Relaxed structures: Fm-3m Rb2Se(111) on Fm-3m CaF2(111)

4 cells of Rb2Se(111) on 9 of CaF2(111), with [01-1] along [10-1]; the film is strained by +1.8% and +1.8% in the plane and −1.5% along its normal. The learned potential PET-MAD placed the film on the substrate, for up to three pairs of terminations. DFT then relaxed up to 6 Å on each side of the interface, with the rest of the substrate held and the rest of the film rigid, and the same atoms of each slab alone.

The interface (54 Ca, 108 F, 32 Rb and 16 Se atoms), relaxed in r2SCAN+rVV10:
210
Lattice="11.5121 0 0 -5.7561 9.9698 0 0 0 50.4" pbc="T T F"
F 0.004 0.002 7.38
F 3.842 0.002 7.38
F 7.679 0.002 7.38
F -1.914 3.325 7.38
F 1.923 3.325 7.38
F 5.76 3.325 7.38
F -3.833 6.649 7.38
F 0.004 6.649 7.38
F 3.842 6.649 7.38
Ca 1.921 1.106 8.189
Ca 5.758 1.106 8.189
Ca 9.595 1.106 8.189
Ca 0.002 4.429 8.189
Ca 3.839 4.429 8.189
Ca 7.677 4.429 8.189
Ca -1.917 7.752 8.189
Ca 1.921 7.752 8.189
Ca 5.758 7.752 8.189
F 0.004 2.216 8.979
F 3.842 2.216 8.979
F 7.679 2.216 8.979
F -1.914 5.539 8.979
F 1.923 5.539 8.979
F 5.761 5.539 8.979
F -3.833 8.862 8.979
F 0.004 8.862 8.979
F 3.842 8.862 8.979
F 1.919 1.107 10.521
F 5.756 1.107 10.521
F 9.594 1.107 10.521
F 0 4.431 10.521
F 3.838 4.431 10.521
F 7.675 4.431 10.521
F -1.918 7.754 10.521
F 1.919 7.754 10.521
F 5.757 7.754 10.521
Ca -0.004 2.215 11.305
Ca 3.834 2.215 11.305
Ca 7.671 2.215 11.305
Ca -1.922 5.538 11.305
Ca 1.915 5.538 11.305
Ca 5.752 5.538 11.305
Ca -3.841 8.861 11.305
Ca -0.004 8.861 11.305
Ca 3.834 8.861 11.305
F -1.919 3.322 12.094
F 1.919 3.322 12.094
F 5.756 3.322 12.094
F -3.837 6.645 12.094
F 0 6.645 12.094
F 3.837 6.645 12.094
F -5.756 9.968 12.094
F -1.919 9.968 12.094
F 1.919 9.968 12.094
F 0 2.216 13.665
F 3.837 2.216 13.665
F 7.675 2.216 13.665
F -1.919 5.539 13.665
F 1.919 5.539 13.665
F 5.756 5.539 13.665
F -3.837 8.862 13.665
F 0 8.862 13.665
F 3.837 8.862 13.665
Ca 0 0 14.448
Ca 3.837 0 14.448
Ca 7.675 0 14.448
Ca -1.919 3.323 14.448
Ca 1.919 3.323 14.448
Ca 5.756 3.323 14.448
Ca -3.837 6.646 14.448
Ca 0 6.646 14.448
Ca 3.837 6.646 14.448
F 1.919 1.108 15.232
F 5.756 1.108 15.232
F 9.593 1.108 15.232
F 0 4.431 15.232
F 3.837 4.431 15.232
F 7.675 4.431 15.232
F -1.919 7.754 15.232
F 1.919 7.754 15.232
F 5.756 7.754 15.232
F 0 0 16.798
F 3.837 0 16.798
F 7.675 0 16.798
F -1.919 3.323 16.798
F 1.919 3.323 16.798
F 5.756 3.323 16.798
F -3.837 6.646 16.798
F 0 6.646 16.798
F 3.837 6.646 16.798
Ca 1.919 1.108 17.582
Ca 5.756 1.108 17.582
Ca 9.593 1.108 17.582
Ca 0 4.431 17.582
Ca 3.837 4.431 17.582
Ca 7.675 4.431 17.582
Ca -1.919 7.754 17.582
Ca 1.919 7.754 17.582
Ca 5.756 7.754 17.582
F 0 2.216 18.365
F 3.837 2.216 18.365
F 7.675 2.216 18.365
F -1.919 5.539 18.365
F 1.919 5.539 18.365
F 5.756 5.539 18.365
F -3.837 8.862 18.365
F 0 8.862 18.365
F 3.837 8.862 18.365
F 1.905 1.118 19.933
F 5.767 1.12 19.932
F 9.595 1.108 19.932
F 0.002 4.415 19.934
F 3.838 4.432 19.939
F 7.67 4.419 19.936
F -1.923 7.75 19.924
F 1.933 7.755 19.933
F 5.743 7.755 19.935
Ca -0.003 2.214 20.736
Ca 3.837 2.238 20.726
Ca 7.675 2.218 20.737
Ca -1.923 5.516 20.682
Ca 1.937 5.529 20.733
Ca 5.738 5.53 20.746
Ca -3.859 8.867 20.677
Ca 0.016 8.869 20.666
Ca 3.839 8.858 20.739
F 3.833 0.009 21.428
F 0.006 6.636 21.439
F 7.701 0.015 21.514
F 11.487 0.014 21.525
F 1.906 3.317 21.538
F 5.765 3.32 21.542
F 9.593 3.295 21.528
F 7.665 6.639 21.461
F 3.838 6.655 21.545
F 0.029 8.876 22.948
F -1.923 5.499 22.987
F -3.873 8.876 22.975
F 0.004 2.217 23.128
F 3.835 2.243 23.064
F 7.667 2.221 23.124
F 1.941 5.525 23.077
F 5.733 5.526 23.098
F 3.838 8.85 23.126
Ca -3.806 6.666 23.748
Ca -0.028 6.667 23.71
Ca -1.915 9.937 23.692
Ca -1.92 3.345 23.881
Ca 1.911 3.314 23.93
Ca -5.732 9.956 23.874
Ca 1.886 9.952 23.852
Ca 5.76 3.304 23.954
Ca 3.827 6.66 23.975
F -1.906 7.769 24.403
F 2.01 1.035 24.634
F 5.67 1.022 24.619
F -0.013 4.535 24.647
F 1.804 7.729 24.632
F 9.581 1.096 24.687
F 3.832 4.422 24.745
F 7.688 4.522 24.669
F 5.85 7.725 24.666
Rb 3.691 0.965 27.09
Rb 0.836 5.919 27.1
Rb 6.546 5.911 27.086
Rb 9.438 0.931 27.418
Se 0.823 2.611 28.071
Se 6.542 2.619 28.07
Se -2.073 7.582 28.126
Se 3.693 7.553 28.064
Rb -2.078 4.308 29.194
Rb 3.68 4.258 29.199
Rb -4.909 9.216 29.196
Rb 0.766 9.22 29.201
Rb 0.808 2.594 31.53
Rb 6.564 2.594 31.53
Rb -2.07 7.579 31.53
Rb 3.686 7.579 31.53
Se -2.07 4.255 32.639
Se 3.686 4.255 32.639
Se -4.948 9.24 32.639
Se 0.808 9.24 32.639
Rb 3.686 0.932 33.748
Rb 9.442 0.932 33.748
Rb 0.808 5.917 33.748
Rb 6.564 5.917 33.748
Rb -2.07 4.256 36.075
Rb 3.686 4.256 36.075
Rb -4.948 9.24 36.075
Rb 0.808 9.24 36.075
Se 3.686 0.932 37.184
Se 9.442 0.932 37.184
Se 0.808 5.917 37.184
Se 6.564 5.917 37.184
Rb 0.808 2.594 38.293
Rb 6.564 2.594 38.293
Rb -2.07 7.579 38.293
Rb 3.686 7.579 38.293
Rb 3.679 0.932 40.607
Rb 9.435 0.932 40.607
Rb 0.801 5.917 40.607
Rb 6.557 5.917 40.607
Se 0.795 2.592 41.769
Se 6.551 2.592 41.769
Se -2.083 7.577 41.769
Se 3.673 7.577 41.769
Rb -2.08 4.254 42.889
Rb 3.676 4.254 42.889
Rb -4.958 9.239 42.889
Rb 0.798 9.239 42.889

The strained slab of Fm-3m Rb2Se(111) alone (32 Rb and 16 Se atoms), relaxed in r2SCAN+rVV10:
48
Lattice="11.5121 0 0 -5.7561 9.9698 0 0 0 30.24" pbc="T T F"
Rb 3.657 0.93 7.139
Rb 9.421 0.926 7.141
Rb 0.78 5.907 7.14
Rb 6.544 5.915 7.141
Se 0.783 2.59 8.287
Se 6.539 2.585 8.271
Se -2.099 7.574 8.273
Se 3.658 7.572 8.268
Rb -2.094 4.245 9.432
Rb 3.662 4.248 9.44
Rb -4.974 9.233 9.43
Rb 0.79 9.234 9.427
Rb 0.801 2.582 11.742
Rb 6.557 2.582 11.742
Rb -2.078 7.567 11.742
Rb 3.679 7.567 11.742
Se -2.077 4.244 12.851
Se 3.679 4.244 12.851
Se -4.955 9.229 12.851
Se 0.801 9.229 12.851
Rb 3.679 0.921 13.96
Rb 9.435 0.921 13.96
Rb 0.801 5.906 13.96
Rb 6.557 5.906 13.96
Rb -2.078 4.244 16.288
Rb 3.679 4.244 16.288
Rb -4.955 9.229 16.288
Rb 0.8 9.229 16.288
Se 3.679 0.92 17.397
Se 9.435 0.92 17.397
Se 0.801 5.905 17.397
Se 6.557 5.905 17.397
Rb 0.801 2.582 18.506
Rb 6.557 2.582 18.506
Rb -2.077 7.567 18.506
Rb 3.679 7.567 18.506
Rb 3.672 0.92 20.82
Rb 9.428 0.92 20.82
Rb 0.794 5.905 20.82
Rb 6.549 5.905 20.82
Se 0.788 2.581 21.981
Se 6.544 2.581 21.981
Se -2.09 7.566 21.981
Se 3.666 7.566 21.981
Rb -2.087 4.242 23.101
Rb 3.669 4.242 23.101
Rb -4.965 9.227 23.101
Rb 0.791 9.227 23.101
